Relaxed structures: Pm-3m Pd3Sn(100) on P-43m Cu3NbS4(100)

4 cells of Pd3Sn(100) on 2 of Cu3NbS4(100), with [001] along [011]; the film is strained by −3.5% and −3.5% in the plane and +3.9% along its normal. The learned potential PET-MAD placed the film on the substrate, for up to three pairs of terminations. DFT then relaxed up to 6 Å on each side of the interface, with the rest of the substrate held and the rest of the film rigid, and the same atoms of each slab alone.

The interface (24 Cu, 8 Nb, 36 Pd, 32 S and 12 Sn atoms), relaxed in r2SCAN+rVV10:
112
Lattice="5.4478 5.4478 0 -5.4478 5.4478 0 0 0 46.08" pbc="T T F"
Cu 2.723 2.729 6.974
S 1.376 1.378 8.134
S -1.334 4.114 8.137
S 1.337 6.786 8.135
S -1.372 9.522 8.133
Nb -2.721 2.725 9.318
Nb 2.727 2.726 9.502
Cu 0 2.785 9.466
Cu -2.665 5.447 9.464
Cu 2.659 5.452 9.465
Cu 0.005 8.108 9.468
S 4.041 6.854 10.717
S 1.407 9.488 10.718
S 1.392 4.055 10.822
S -1.394 6.839 10.823
Cu -2.723 2.725 12.115
Cu 2.723 2.725 12.188
S 1.389 1.389 13.54
S -1.389 4.059 13.54
S 4.058 4.059 13.54
S 1.389 6.837 13.54
Nb -2.724 2.724 14.874
Cu 0 2.724 14.874
Nb 2.724 2.724 14.874
Cu -2.724 5.448 14.874
Cu 2.724 5.448 14.874
Cu 0 8.172 14.874
S -1.389 1.389 16.209
S -4.059 4.059 16.209
S 1.389 4.059 16.209
S -1.389 6.837 16.209
Cu -2.724 2.724 17.598
Cu 2.724 2.724 17.598
S 1.389 1.389 18.988
S -1.389 4.059 18.988
S 4.058 4.059 18.988
S 1.389 6.837 18.988
Nb -2.724 2.724 20.322
Cu 0 2.724 20.322
Nb 2.724 2.724 20.322
Cu -2.724 5.448 20.322
Cu 2.724 5.448 20.322
Cu 0 8.172 20.322
S -1.389 1.389 21.657
S -4.059 4.059 21.657
S 1.389 4.059 21.657
S -1.389 6.837 21.657
Cu -2.751 8.142 23.029
Cu 2.713 8.15 23.065
S 4.005 4.036 24.307
S -1.413 4.029 24.433
S -4.034 6.815 24.366
S 1.394 6.842 24.371
Cu -0.061 2.545 25.532
Cu 2.761 5.461 25.513
Cu -0.015 8.204 25.497
Cu -2.798 5.431 25.641
Nb 2.71 2.734 25.8
Nb 2.66 8.177 25.901
Cu -0.773 4.498 26.887
S 4.153 6.653 26.918
S -1.252 6.809 26.944
S 1.12 9.644 26.884
S 1.474 4.233 27.066
Pd -1.93 2.746 28.633
Pd 0.775 8.137 28.703
Pd -1.972 8.193 28.715
Pd 0.771 2.701 28.757
Pd -4.765 5.46 28.846
Pd -2.049 5.463 28.916
Pd 0.698 5.456 28.946
Pd 3.403 5.456 28.883
Pd -3.318 3.993 30.847
Pd -0.584 1.429 30.872
Pd 2.171 4.011 30.898
Sn -0.615 4.103 30.878
Sn -3.334 6.789 30.887
Sn 2.132 6.789 30.885
Pd -0.58 6.923 30.88
Sn -0.594 9.571 30.862
Pd -4.692 5.423 32.92
Pd 0.744 5.431 32.912
Pd -1.971 5.477 32.908
Pd 3.48 5.478 32.936
Pd 0.799 2.708 32.967
Pd -1.923 2.751 32.96
Pd -1.92 8.193 32.982
Pd 0.803 8.157 32.974
Pd -0.578 1.365 35.034
Pd -3.302 4.088 35.034
Sn -0.577 4.087 35.01
Pd 2.146 4.088 35.034
Sn -3.301 6.811 35.01
Pd -0.578 6.812 35.034
Sn 2.147 6.811 35.01
Sn -0.577 9.535 35.01
Pd -1.937 2.728 37.1
Pd 0.788 2.728 37.099
Pd -4.661 5.452 37.1
Pd -1.936 5.452 37.099
Pd 0.787 5.452 37.1
Pd 3.512 5.452 37.099
Pd -1.937 8.176 37.1
Pd 0.788 8.176 37.099
Sn -0.572 4.09 39.121
Sn -3.296 6.814 39.121
Sn 2.152 6.814 39.121
Sn -0.572 9.538 39.121
Pd -0.573 1.367 39.153
Pd -3.296 4.09 39.153
Pd 2.151 4.09 39.153
Pd -0.573 6.814 39.153

The strained slab of Pm-3m Pd3Sn(100) alone (36 Pd and 12 Sn atoms), relaxed in r2SCAN+rVV10:
48
Lattice="5.4478 5.4478 0 -5.4478 5.4478 0 0 0 24" pbc="T T F"
Pd -1.924 2.74 6.871
Pd 0.8 2.697 6.878
Pd -4.702 5.42 6.876
Pd 0.744 5.421 6.872
Pd -1.979 5.466 6.875
Pd 3.471 5.463 6.871
Pd 0.798 8.145 6.873
Pd -1.925 8.188 6.877
Sn -0.588 4.08 8.823
Sn -3.315 6.804 8.829
Sn 2.134 6.804 8.821
Sn -0.588 9.527 8.828
Pd -0.593 1.355 8.903
Pd -3.313 4.079 8.903
Pd 2.137 4.083 8.906
Pd -0.59 6.804 8.906
Pd -1.983 2.689 10.944
Pd 0.742 2.744 10.942
Pd -1.924 5.413 10.946
Pd 3.523 5.416 10.947
Pd -4.648 5.468 10.943
Pd 0.798 5.467 10.945
Pd -1.982 8.138 10.946
Pd 0.742 8.193 10.945
Pd -0.591 1.356 13.01
Pd -3.314 4.08 13.01
Sn -0.59 4.079 12.986
Pd 2.133 4.08 13.01
Sn -3.314 6.803 12.986
Pd -0.591 6.804 13.01
Sn 2.134 6.803 12.986
Sn -0.59 9.527 12.986
Pd -1.95 2.72 15.076
Pd 0.776 2.72 15.075
Pd -4.673 5.444 15.076
Pd -1.948 5.444 15.075
Pd 0.774 5.444 15.076
Pd 3.499 5.444 15.075
Pd -1.95 8.168 15.076
Pd 0.776 8.168 15.075
Pd -0.585 1.358 17.129
Pd -3.309 4.082 17.129
Sn -0.585 4.081 17.096
Pd 2.139 4.082 17.129
Sn -3.309 6.805 17.096
Pd -0.585 6.806 17.129
Sn 2.139 6.805 17.096
Sn -0.585 9.529 17.096

The interface (24 Cu, 8 Nb, 36 Pd, 32 S and 12 Sn atoms), relaxed in r2SCAN+rVV10:
112
Lattice="5.4478 5.4478 0 -5.4478 5.4478 0 0 0 46.08" pbc="T T F"
Cu 2.723 2.729 6.51
S 1.376 1.378 7.671
S -1.334 4.114 7.674
S 1.337 6.786 7.672
S -1.372 9.522 7.669
Nb -2.721 2.725 8.854
Nb 2.727 2.726 9.039
Cu 0 2.785 9.002
Cu -2.665 5.447 9.001
Cu 2.659 5.452 9.002
Cu 0.005 8.108 9.005
S 4.041 6.854 10.254
S 1.407 9.488 10.255
S 1.392 4.055 10.359
S -1.394 6.839 10.36
Cu -2.723 2.725 11.651
Cu 2.723 2.725 11.724
S 1.389 1.389 13.076
S -1.389 4.059 13.076
S 4.058 4.059 13.076
S 1.389 6.837 13.076
Nb -2.724 2.724 14.411
Cu 0 2.724 14.411
Nb 2.724 2.724 14.411
Cu -2.724 5.448 14.411
Cu 2.724 5.448 14.411
Cu 0 8.172 14.411
S -1.389 1.389 15.746
S -4.059 4.059 15.746
S 1.389 4.059 15.746
S -1.389 6.837 15.746
Cu -2.724 2.724 17.135
Cu 2.724 2.724 17.135
S 1.389 1.389 18.524
S -1.389 4.059 18.524
S 4.058 4.059 18.524
S 1.389 6.837 18.524
Nb -2.724 2.724 19.859
Cu 0 2.724 19.859
Nb 2.724 2.724 19.859
Cu -2.724 5.448 19.859
Cu 2.724 5.448 19.859
Cu 0 8.172 19.859
S -1.389 1.389 21.193
S -4.059 4.059 21.193
S 1.389 4.059 21.193
S -1.389 6.837 21.193
Cu -2.724 2.724 22.521
Cu 2.724 2.724 22.638
S -1.368 4.082 23.876
S 1.367 6.815 23.875
S 1.417 1.419 24.036
S 4.03 4.029 24.036
Nb -2.724 2.724 25.162
Cu 0.004 2.796 25.263
Cu 2.654 5.443 25.262
Cu -2.655 5.453 25.263
Cu -0.005 8.1 25.264
Nb 2.723 2.724 25.457
S -1.387 1.387 26.536
S 1.387 9.508 26.538
S 1.305 4.143 26.636
S -1.307 6.752 26.637
Cu -2.723 2.723 27.777
Pd 1.343 4.104 29.12
Pd -1.344 6.787 29.12
Pd 4.163 6.728 29.273
Pd 1.283 9.611 29.271
Sn 1.383 1.383 29.433
Sn -1.385 9.508 29.433
Sn -1.342 4.103 29.499
Sn 1.341 6.789 29.498
Pd -2.725 8.169 31.337
Pd 0.013 2.719 31.387
Pd 0 5.446 31.406
Pd 2.727 5.432 31.385
Pd -2.727 5.458 31.385
Pd -0.014 8.173 31.386
Pd 2.723 8.169 31.396
Pd 0 10.893 31.43
Pd 1.389 4.057 33.41
Pd -1.39 6.833 33.41
Pd 4.064 6.827 33.413
Pd 1.383 9.511 33.413
Sn 1.347 1.346 33.563
Sn -1.344 4.101 33.559
Sn 1.342 6.789 33.559
Sn -1.348 9.544 33.562
Pd -0.001 2.722 35.549
Pd -2.725 5.446 35.549
Pd 2.723 5.445 35.549
Pd -0.001 8.169 35.549
Pd -0.001 5.445 35.55
Pd -2.724 8.169 35.55
Pd 2.723 8.169 35.55
Pd -0.001 10.892 35.55
Pd -1.36 1.36 37.59
Pd -4.084 4.084 37.59
Pd 1.364 4.083 37.59
Pd -1.36 6.807 37.59
Sn -1.359 4.084 37.661
Sn -4.083 6.808 37.661
Sn 1.365 6.808 37.661
Sn -1.359 9.532 37.661
Pd -2.721 2.723 39.613
Pd 0.004 2.723 39.614
Pd -5.445 5.446 39.613
Pd -2.72 5.447 39.614
Pd 0.003 5.446 39.613
Pd 2.728 5.447 39.614
Pd -2.721 8.17 39.613
Pd 0.004 8.171 39.614

The strained slab of Pm-3m Pd3Sn(100) alone (36 Pd and 12 Sn atoms), relaxed in r2SCAN+rVV10:
48
Lattice="5.4478 5.4478 0 -5.4478 5.4478 0 0 0 24" pbc="T T F"
Pd 1.351 4.08 6.798
Pd -1.373 6.803 6.798
Pd 4.075 6.803 6.798
Pd 1.351 9.527 6.798
Sn 1.351 1.356 6.932
Sn -1.373 4.08 6.932
Sn 4.075 4.08 6.933
Sn 1.351 6.803 6.932
Pd -0.011 2.718 8.903
Pd 2.713 2.718 8.903
Pd -2.735 5.441 8.903
Pd -0.011 5.441 8.903
Pd 2.713 5.441 8.903
Pd 5.437 5.441 8.903
Pd -0.011 8.165 8.903
Pd 2.713 8.165 8.903
Pd 1.351 4.079 10.92
Pd -1.373 6.803 10.92
Pd 4.075 6.803 10.92
Pd 1.351 9.527 10.92
Sn 1.351 1.356 11.075
Sn -1.373 4.08 11.075
Sn 4.074 4.08 11.075
Sn 1.351 6.803 11.075
Pd -0.012 2.718 13.061
Pd 2.712 2.717 13.063
Pd -2.736 5.441 13.061
Pd -0.012 5.441 13.063
Pd 2.711 5.441 13.061
Pd 5.436 5.441 13.063
Pd -0.012 8.165 13.061
Pd 2.712 8.165 13.063
Pd 1.353 4.08 15.102
Pd -1.371 6.803 15.102
Pd 4.076 6.803 15.102
Pd 1.353 9.527 15.102
Sn 1.354 1.356 15.174
Sn -1.37 4.08 15.174
Sn 4.078 4.08 15.174
Sn 1.354 6.804 15.174
Pd -0.007 2.719 17.126
Pd 2.715 2.719 17.126
Pd -2.731 5.443 17.126
Pd -0.009 5.442 17.126
Pd 2.717 5.443 17.126
Pd 5.439 5.442 17.126
Pd -0.007 8.166 17.126
Pd 2.715 8.166 17.126
